Relaxed surfaces of MgAl2Se4 (R-3m)

Miller indices refer to the conventional cell with roughly a = 3.9 Å, c = 38.4 Å. A slab's termination, or an adsorbate's site, needn't be the most stable one. Unless it was free, the lattice is the bulk crystal's, which may come from another functional.

A (0001) slab (2 Al, 1 Mg and 4 Se atoms), relaxed in r2SCAN+rVV10:
7
Lattice="3.8749 0 0 -1.9375 3.3558 0 0 0 23.8671" pbc="T T F"
Se 0 0 7.16
Al 1.937 1.119 8.213
Se 1.937 1.119 10.498
Mg 0 0 11.934
Se 0 2.237 13.369
Al 0 2.237 15.654
Se 0 0 16.707
